Relaxed surfaces of NdSmGa2O6 (P21/m)

Miller indices refer to the conventional cell with roughly a = 5.5 Å, b = 7.7 Å, c = 5.4 Å, beta = 89.9°. A slab's termination, or an adsorbate's site, needn't be the most stable one. Unless it was free, the lattice is the bulk crystal's, which may come from another functional.

A (121) slab (12 Ga, 6 Nd, 36 O and 6 Sm atoms), relaxed in r2SCAN:
60
Lattice="7.713 0 0 -0.1846 10.9048 0 0 0 23.3096" pbc="T T F"
O 5.666 3.085 7.932
O 1.802 5.027 7.956
O 5.857 8.542 7.996
O 1.714 10.452 7.984
O 3.87 6.638 8.567
Sm 3.846 4.207 8.756
Nd 7.625 4.102 8.856
Nd 3.914 9.493 8.912
O 3.988 0.947 8.977
Ga 2.001 1.107 8.978
Ga 5.815 1.532 8.98
O 0.12 1.727 9.015
Ga 1.989 6.588 8.993
Ga 5.708 6.979 9.023
Sm 0.033 9.359 9.02
O -0.021 6.809 9.196
O 5.613 5.194 9.927
O 2.072 8.337 9.875
O 6.016 10.679 9.915
O 2.389 2.856 9.965
O 5.385 7.946 10.635
O 1.762 0.207 10.673
O 5.643 2.43 10.676
O 2.179 5.668 10.674
O 0.051 3.983 11.243
Sm -0.024 1.467 11.465
Nd 3.756 1.394 11.607
O -0.032 9.079 11.636
Ga 1.974 4.049 11.655
Ga 5.831 4.049 11.655
Nd 0.193 6.705 11.703
Ga 1.882 9.502 11.655
Ga 5.739 9.502 11.655
O 3.796 9.925 11.674
Sm 3.972 6.632 11.845
O 3.897 4.116 12.067
O 1.77 2.431 12.636
O 6.019 5.669 12.634
O 2.187 7.891 12.637
O 6.276 0.153 12.674
O 1.56 5.243 13.345
O 6.049 2.905 13.383
O 5.461 8.324 13.394
O 1.692 10.667 13.435
O 3.97 1.29 14.114
Ga 5.954 1.12 14.287
Ga 1.959 1.511 14.317
O 3.829 6.372 14.295
Ga 5.847 6.567 14.33
Ga 1.948 6.992 14.332
O -0.039 7.152 14.332
Sm 3.731 9.645 14.29
Nd -0.15 9.511 14.397
Nd 4.036 3.997 14.454
Sm 0.103 3.892 14.553
O 0.079 1.461 14.743
O 2.05 8.551 15.325
O 5.62 10.461 15.314
O 2.147 3.072 15.354
O 5.996 5.014 15.378

A (121) slab with OH added as an adsorbate (12 Ga, 1 H, 6 Nd, 37 O and 6 Sm atoms, net moment 1 μB), relaxed in r2SCAN with the first 36 atoms held:
62
Lattice="7.713 0 0 -0.1846 10.9048 0 0 0 23.3096" pbc="T T F"
O 5.666 3.085 6.682
O 1.802 5.027 6.706
O 5.857 8.542 6.746
O 1.714 10.452 6.734
O 3.87 6.638 7.317
Sm 3.846 4.207 7.506
Nd 7.625 4.102 7.606
O 3.988 0.947 7.727
Ga 2.001 1.107 7.728
Ga 5.815 1.532 7.73
Ga 1.989 6.588 7.743
Nd 3.914 9.493 7.662
O 0.12 1.727 7.765
Ga 5.708 6.979 7.773
Sm 0.033 9.359 7.77
O -0.021 6.809 7.946
O 2.072 8.337 8.625
O 2.389 2.856 8.715
O 5.613 5.194 8.677
O 6.016 10.679 8.665
O 1.762 0.207 9.423
O 5.643 2.43 9.426
O 2.179 5.668 9.424
O 5.385 7.946 9.385
O 0.051 3.983 9.993
Sm -0.024 1.467 10.215
Nd 3.756 1.394 10.357
Ga 1.974 4.049 10.405
Ga 5.831 4.049 10.405
O -0.032 9.079 10.386
Ga 1.882 9.502 10.405
Ga 5.739 9.502 10.405
O 3.796 9.925 10.424
Nd 0.193 6.705 10.453
Sm 3.972 6.632 10.595
O 3.897 4.116 10.817
O 1.772 2.406 11.361
O 6.007 5.715 11.371
O 2.222 7.893 11.413
O 6.249 0.13 11.494
O 6.123 2.922 12.068
O 1.421 5.218 12.104
O 5.469 8.326 12.159
O 1.718 10.57 12.178
O 3.935 1.238 12.781
Ga 2.008 1.512 13.034
Ga 5.926 6.646 13.045
Ga 1.945 6.861 13.007
Sm 3.788 9.7 12.952
O 3.789 6.328 13.052
O 0.054 7.323 13.068
Nd 7.443 9.671 13.072
Ga 5.911 1.249 13.221
Nd 4.161 3.97 13.307
O 0.172 1.293 13.444
Sm 0.058 3.776 13.459
O 2.184 3.066 14.097
O 6.104 5.214 14.14
O 2.137 8.444 14.138
O 5.547 10.483 14.111
O 5.722 2.57 14.626
H 5.638 2.142 15.482

A (121) slab with OH added as an adsorbate (12 Ga, 1 H, 6 Nd, 37 O and 6 Sm atoms, net moment 1 μB), relaxed in r2SCAN with the first 36 atoms held:
62
Lattice="7.713 0 0 -0.1846 10.9048 0 0 0 23.3096" pbc="T T F"
O 5.666 3.085 6.682
O 1.802 5.027 6.706
O 5.857 8.542 6.746
O 1.714 10.452 6.734
O 3.87 6.638 7.317
Sm 3.846 4.207 7.506
Nd 7.625 4.102 7.606
O 3.988 0.947 7.727
Ga 2.001 1.107 7.728
Ga 5.815 1.532 7.73
Ga 1.989 6.588 7.743
Nd 3.914 9.493 7.662
O 0.12 1.727 7.765
Ga 5.708 6.979 7.773
Sm 0.033 9.359 7.77
O -0.021 6.809 7.946
O 2.072 8.337 8.625
O 2.389 2.856 8.715
O 5.613 5.194 8.677
O 6.016 10.679 8.665
O 1.762 0.207 9.423
O 5.643 2.43 9.426
O 2.179 5.668 9.424
O 5.385 7.946 9.385
O 0.051 3.983 9.993
Sm -0.024 1.467 10.215
Nd 3.756 1.394 10.357
Ga 1.974 4.049 10.405
Ga 5.831 4.049 10.405
O -0.032 9.079 10.386
Ga 1.882 9.502 10.405
Ga 5.739 9.502 10.405
O 3.796 9.925 10.424
Nd 0.193 6.705 10.453
Sm 3.972 6.632 10.595
O 3.897 4.116 10.817
O 6.27 0.166 11.396
O 6.011 5.718 11.367
O 2.2 7.893 11.414
O 1.764 2.424 11.466
O 6.07 2.952 12.057
O 1.579 5.223 12.087
O 1.675 10.632 12.075
O 5.48 8.451 12.325
Ga 5.943 1.149 12.933
O 4.051 1.32 12.861
O 3.867 6.339 12.996
Ga 1.966 6.874 13.047
Ga 5.853 6.559 13.101
O -0.038 7.125 13.051
Sm 3.554 9.672 13.124
Nd 4.025 3.96 13.189
Ga 1.934 1.451 13.258
Sm 0.1 3.879 13.289
Nd 0.056 9.478 13.265
O 7.665 1.497 13.548
O 5.645 10.321 14.031
O 2.121 3.11 14.145
O 5.989 4.991 14.127
O 2.047 8.348 14.12
O 2.148 0.069 14.568
H 2.175 0.418 15.462

A (121) slab (12 Ga, 6 Nd, 36 O and 6 Sm atoms), relaxed in HSE06+D4 with the first 36 atoms held:
60
Lattice="7.713 0 0 -0.1846 10.9048 0 0 0 23.3096" pbc="T T F"
O 5.666 3.085 6.682
O 1.802 5.027 6.706
O 5.857 8.542 6.746
O 1.714 10.452 6.734
O 3.87 6.638 7.317
Sm 3.846 4.207 7.506
Nd 7.625 4.102 7.606
O 3.988 0.947 7.727
Ga 2.001 1.107 7.728
Ga 5.815 1.532 7.73
Ga 1.989 6.588 7.743
Nd 3.914 9.493 7.662
O 0.12 1.727 7.765
Ga 5.708 6.979 7.773
Sm 0.033 9.359 7.77
O -0.021 6.809 7.946
O 2.072 8.337 8.625
O 2.389 2.856 8.715
O 5.613 5.194 8.677
O 6.016 10.679 8.665
O 1.762 0.207 9.423
O 5.643 2.43 9.426
O 2.179 5.668 9.424
O 5.385 7.946 9.385
O 0.051 3.983 9.993
Sm -0.024 1.467 10.215
Nd 3.756 1.394 10.357
Ga 1.974 4.049 10.405
Ga 5.831 4.049 10.405
O -0.032 9.079 10.386
Ga 1.882 9.502 10.405
Ga 5.739 9.502 10.405
O 3.796 9.925 10.424
Nd 0.193 6.705 10.453
Sm 3.972 6.632 10.595
O 3.897 4.116 10.817
O 6.289 0.153 11.408
O 1.771 2.422 11.36
O 6.018 5.678 11.356
O 2.19 7.884 11.361
O 6.05 2.908 12.123
O 1.543 5.245 12.08
O 5.453 8.327 12.135
O 1.695 10.662 12.177
O 3.975 1.289 12.832
Ga 5.959 1.12 13.008
Ga 1.963 1.512 13.035
O 3.829 6.359 13.016
Ga 5.851 6.568 13.047
Ga 1.948 6.991 13.048
O -0.04 7.165 13.042
Sm 3.734 9.651 13.015
Nd -0.15 9.509 13.11
Nd 4.049 3.998 13.18
Sm 0.107 3.882 13.275
O 0.083 1.468 13.458
O 2.056 8.549 14.037
O 5.626 10.462 14.028
O 2.156 3.076 14.061
O 6.007 5.014 14.088
